Relaxed structures: Pm-3m BaZrO3(110) on R-3m NaInSe2(10-14)

4 cells of BaZrO3(110) on 3 of NaInSe2(10-14), with [001] along [20-2-1]; the film is strained by +0.6% and −1.2% in the plane and +0.2% along its normal. The learned potential PET-MAD placed the film on the substrate, for up to three pairs of terminations. DFT then relaxed up to 6 Å on each side of the interface, with the rest of the substrate held and the rest of the film rigid, and the same atoms of each slab alone.

The interface (28 Ba, 24 In, 24 Na, 84 O, 48 Se and 28 Zr atoms), relaxed in r2SCAN+rVV10:
236
Lattice="0 8.2879 0 -11.9385 0 0 0 0 56" pbc="T T F"
Se -11.932 5.413 6.694
Se -7.953 5.413 6.694
Se -3.973 5.413 6.694
Na -9.943 3.137 6.907
Na -5.964 3.137 6.907
Na -1.984 3.137 6.907
Se -7.96 0.827 7.022
Se -3.981 0.827 7.022
Se -0.001 0.827 7.022
In -9.944 7.156 7.191
In -5.965 7.156 7.191
In -1.985 7.156 7.191
Na -7.959 5.081 9.726
Na -3.979 5.081 9.726
Na 0 5.081 9.726
In -7.958 0.967 9.785
In -3.979 0.967 9.785
In 0 0.967 9.785
Se -9.949 7.309 9.842
Se -5.97 7.309 9.842
Se -1.99 7.309 9.842
Se -9.948 2.865 9.891
Se -5.969 2.865 9.891
Se -1.989 2.865 9.891
Se -7.959 0.954 12.573
Se -3.98 0.954 12.573
Se 0 0.954 12.573
In -9.949 2.878 12.672
In -5.969 2.878 12.672
In -1.99 2.878 12.672
Na -9.949 7.022 12.672
Na -5.969 7.022 12.672
Na -1.99 7.022 12.672
Se -7.959 4.801 12.771
Se -3.98 4.801 12.771
Se 0 4.801 12.771
Se -9.949 2.865 15.441
Se -5.969 2.865 15.441
Se -1.99 2.865 15.441
Na -7.959 0.645 15.54
Na -3.98 0.645 15.54
Na 0 0.645 15.54
In -7.959 4.789 15.54
In -3.98 4.789 15.54
In 0 4.789 15.54
Se -9.949 6.712 15.639
Se -5.969 6.712 15.639
Se -1.99 6.712 15.639
Se -7.959 4.776 18.309
Se -3.98 4.776 18.309
Se 0 4.776 18.309
Na -9.949 2.556 18.408
Na -5.969 2.556 18.408
Na -1.99 2.556 18.408
In -9.949 6.699 18.408
In -5.969 6.699 18.408
In -1.99 6.699 18.408
Se -7.959 0.335 18.507
Se -3.98 0.335 18.507
Se 0 0.335 18.507
Se -9.949 6.687 21.177
Se -5.969 6.687 21.177
Se -1.99 6.687 21.177
In -7.959 0.322 21.276
In -3.98 0.322 21.276
In 0 0.322 21.276
Na -7.959 4.466 21.276
Na -3.98 4.466 21.276
Na 0 4.466 21.276
Se -9.949 2.246 21.375
Se -5.969 2.246 21.375
Se -1.99 2.246 21.375
Se 0 0.308 23.97
Se -0.015 4.153 23.985
Se -7.934 0.316 24.103
Se -4.01 0.334 24.12
In -9.916 2.229 24.134
In -2.005 2.211 24.118
Na -9.921 6.374 24.136
Na -2.022 6.386 24.107
In -5.993 2.246 24.222
Se -4.014 4.132 24.343
Se -7.927 4.154 24.315
Na -5.976 6.374 24.388
In -11.929 4.295 26.564
Na -11.934 0.004 26.73
Se -10.066 2.285 26.858
Se -1.84 2.291 26.88
Se -10.069 6.09 27.047
Se -1.884 6.107 26.985
In -8.103 4.21 27.149
In -3.878 4.203 27.11
Na -8.122 0.027 27.166
Na -3.805 0.056 27.155
Se -6.005 2.296 27.239
Se -5.995 5.99 27.522
O -3.232 4.122 29.168
O -3.058 0.036 29.329
O -8.785 4.122 29.299
O -8.838 0.033 29.372
Ba -1.727 2.094 30.283
Ba -1.737 6.227 30.283
O -10.845 2.095 30.354
Ba -7.577 2.064 30.366
Zr -10.432 4.152 30.444
Ba -7.616 6.249 30.395
Zr -10.44 0.02 30.464
O -10.764 6.221 30.468
Zr -4.539 0.018 30.571
O -4.847 2.084 30.632
Zr -4.606 4.163 30.574
O -4.73 6.237 30.719
O -0.407 0.015 31.709
O -0.339 4.155 31.736
O -6.383 4.173 31.777
O -6.397 8.286 31.775
O -3.3 4.11 32.04
O -9.373 0.052 32.111
O -3.363 0.065 32.14
O -9.331 4.119 32.056
Zr -7.65 0.016 33.406
Zr -1.652 0.018 33.37
Ba -10.658 2.09 33.425
O -7.674 2.088 33.432
O -1.666 2.09 33.438
Zr -7.648 4.156 33.412
Zr -1.643 4.155 33.368
Ba -10.65 6.227 33.406
O -7.717 6.227 33.417
O -1.705 6.227 33.406
Ba -4.653 2.084 33.472
Ba -4.641 6.239 33.471
O -9.156 0.014 34.886
O -6.172 0.014 34.886
O -3.187 0.014 34.886
O -0.202 0.014 34.886
O -9.156 4.158 34.886
O -6.172 4.158 34.886
O -3.187 4.158 34.886
O -0.202 4.158 34.886
Zr -10.649 0.014 36.372
Zr -4.679 0.014 36.372
O -10.649 2.086 36.372
Ba -7.664 2.086 36.372
O -4.679 2.086 36.372
Ba -1.695 2.086 36.372
Zr -10.649 4.158 36.372
Zr -4.679 4.158 36.372
O -10.649 6.23 36.372
Ba -7.664 6.23 36.372
O -4.679 6.23 36.372
Ba -1.695 6.23 36.372
O -9.156 0.014 37.858
O -6.172 0.014 37.858
O -3.187 0.014 37.858
O -0.202 0.014 37.858
O -9.156 4.158 37.858
O -6.172 4.158 37.858
O -3.187 4.158 37.858
O -0.202 4.158 37.858
Zr -7.664 0.014 39.344
Zr -1.695 0.014 39.344
Ba -10.649 2.086 39.344
O -7.664 2.086 39.344
Ba -4.679 2.086 39.344
O -1.695 2.086 39.344
Zr -7.664 4.158 39.344
Zr -1.695 4.158 39.344
Ba -10.649 6.23 39.344
O -7.664 6.23 39.344
Ba -4.679 6.23 39.344
O -1.695 6.23 39.344
O -9.156 0.014 40.83
O -6.172 0.014 40.83
O -3.187 0.014 40.83
O -0.202 0.014 40.83
O -9.156 4.158 40.83
O -6.172 4.158 40.83
O -3.187 4.158 40.83
O -0.202 4.158 40.83
Zr -10.649 0.014 42.316
Zr -4.679 0.014 42.316
O -10.649 2.086 42.316
Ba -7.664 2.086 42.316
O -4.679 2.086 42.316
Ba -1.695 2.086 42.316
Zr -10.649 4.158 42.316
Zr -4.679 4.158 42.316
O -10.649 6.23 42.316
Ba -7.664 6.23 42.316
O -4.679 6.23 42.316
Ba -1.695 6.23 42.316
O -9.156 0.014 43.802
O -6.172 0.014 43.802
O -3.187 0.014 43.802
O -0.202 0.014 43.802
O -9.156 4.158 43.802
O -6.172 4.158 43.802
O -3.187 4.158 43.802
O -0.202 4.158 43.802
Zr -7.624 0.016 45.303
Zr -1.655 0.016 45.303
Ba -10.64 2.087 45.256
O -7.689 2.088 45.304
Ba -4.671 2.087 45.256
O -1.72 2.088 45.304
Zr -7.624 4.16 45.303
Zr -1.655 4.16 45.303
Ba -10.64 6.231 45.256
O -7.689 6.232 45.304
Ba -4.671 6.231 45.256
O -1.72 6.232 45.304
O -9.33 0.013 46.605
O -3.361 0.013 46.605
O -9.33 4.157 46.605
O -3.361 4.157 46.605
O -6.293 0.016 46.891
O -0.323 0.016 46.891
O -6.293 4.16 46.891
O -0.323 4.16 46.891
Zr -10.405 0.016 48.254
Zr -4.436 0.016 48.254
Ba -7.587 2.09 48.31
Ba -1.617 2.09 48.31
Zr -10.405 4.16 48.254
Zr -4.436 4.16 48.254
Ba -7.587 6.234 48.31
Ba -1.617 6.234 48.31
O -10.835 2.088 48.413
O -4.866 2.088 48.413
O -10.835 6.233 48.413
O -4.866 6.233 48.413
O -8.805 0.015 49.314
O -2.836 0.015 49.314
O -8.805 4.159 49.314
O -2.836 4.159 49.314

The strained slab of Pm-3m BaZrO3(110) alone (28 Ba, 84 O and 28 Zr atoms), relaxed in r2SCAN+rVV10:
140
Lattice="0 8.2879 0 -11.9385 0 0 0 0 33.6" pbc="T T F"
O -8.832 0.009 6.837
O -2.863 0.009 6.837
O -8.832 4.153 6.837
O -2.863 4.153 6.837
O -10.848 2.081 7.744
O -4.88 2.081 7.744
O -10.848 6.225 7.744
O -4.878 6.225 7.744
Ba -7.601 2.081 7.822
Ba -1.632 2.081 7.822
Ba -7.601 6.225 7.822
Ba -1.632 6.225 7.821
Zr -10.427 0.009 7.902
Zr -4.457 0.009 7.902
Zr -10.427 4.153 7.902
Zr -4.457 4.152 7.902
O -6.305 0.009 9.251
O -0.336 0.008 9.251
O -6.305 4.153 9.251
O -0.336 4.153 9.251
O -9.342 0.009 9.548
O -3.373 0.009 9.549
O -9.342 4.152 9.548
O -3.373 4.152 9.548
Zr -7.636 0.008 10.842
Zr -1.666 0.009 10.842
O -7.691 2.08 10.847
O -1.722 2.08 10.847
Zr -7.636 4.152 10.842
Zr -1.666 4.152 10.842
O -7.691 6.224 10.847
O -1.722 6.224 10.847
Ba -10.649 2.08 10.891
Ba -4.679 2.08 10.891
Ba -10.649 6.224 10.891
Ba -4.679 6.224 10.891
O -9.164 0.008 12.343
O -6.18 0.008 12.343
O -3.195 0.008 12.343
O -0.21 0.008 12.343
O -9.164 4.152 12.343
O -6.18 4.152 12.343
O -3.195 4.152 12.343
O -0.21 4.152 12.343
Zr -10.657 0.008 13.829
Zr -4.687 0.008 13.829
O -10.657 2.08 13.829
Ba -7.672 2.08 13.829
O -4.687 2.08 13.829
Ba -1.703 2.08 13.829
Zr -10.657 4.152 13.829
Zr -4.687 4.152 13.829
O -10.657 6.224 13.829
Ba -7.672 6.224 13.829
O -4.687 6.224 13.829
Ba -1.703 6.224 13.829
O -9.164 0.008 15.315
O -6.18 0.008 15.315
O -3.195 0.008 15.315
O -0.21 0.008 15.315
O -9.164 4.152 15.315
O -6.18 4.152 15.315
O -3.195 4.152 15.315
O -0.21 4.152 15.315
Zr -7.672 0.008 16.801
Zr -1.703 0.008 16.801
Ba -10.657 2.08 16.801
O -7.672 2.08 16.801
Ba -4.687 2.08 16.801
O -1.703 2.08 16.801
Zr -7.672 4.152 16.801
Zr -1.703 4.152 16.801
Ba -10.657 6.224 16.801
O -7.672 6.224 16.801
Ba -4.687 6.224 16.801
O -1.703 6.224 16.801
O -9.164 0.008 18.287
O -6.18 0.008 18.287
O -3.195 0.008 18.287
O -0.21 0.008 18.287
O -9.164 4.152 18.287
O -6.18 4.152 18.287
O -3.195 4.152 18.287
O -0.21 4.152 18.287
Zr -10.657 0.008 19.773
Zr -4.687 0.008 19.773
O -10.657 2.08 19.773
Ba -7.672 2.08 19.773
O -4.687 2.08 19.773
Ba -1.703 2.08 19.773
Zr -10.657 4.152 19.773
Zr -4.687 4.152 19.773
O -10.657 6.224 19.773
Ba -7.672 6.224 19.773
O -4.687 6.224 19.773
Ba -1.703 6.224 19.773
O -9.164 0.008 21.26
O -6.18 0.008 21.26
O -3.195 0.008 21.26
O -0.21 0.008 21.26
O -9.164 4.152 21.26
O -6.18 4.152 21.26
O -3.195 4.152 21.26
O -0.21 4.152 21.26
Ba -10.649 2.081 22.713
Ba -4.679 2.081 22.713
Ba -10.649 6.225 22.713
Ba -4.679 6.225 22.713
Zr -7.632 0.01 22.76
Zr -1.663 0.01 22.76
O -7.697 2.082 22.761
O -1.728 2.082 22.761
Zr -7.632 4.154 22.76
Zr -1.663 4.154 22.76
O -7.697 6.226 22.761
O -1.728 6.226 22.761
O -9.338 0.007 24.062
O -3.369 0.007 24.062
O -9.338 4.151 24.062
O -3.369 4.151 24.062
O -6.301 0.01 24.348
O -0.331 0.01 24.348
O -6.301 4.154 24.348
O -0.331 4.154 24.348
Zr -10.413 0.01 25.711
Zr -4.444 0.01 25.711
Zr -10.413 4.154 25.711
Zr -4.444 4.154 25.711
Ba -7.595 2.083 25.767
Ba -1.625 2.083 25.767
Ba -7.595 6.227 25.767
Ba -1.625 6.227 25.767
O -10.843 2.082 25.87
O -4.874 2.082 25.87
O -10.843 6.226 25.87
O -4.874 6.226 25.87
O -8.813 0.009 26.771
O -2.844 0.009 26.771
O -8.813 4.153 26.771
O -2.844 4.153 26.771
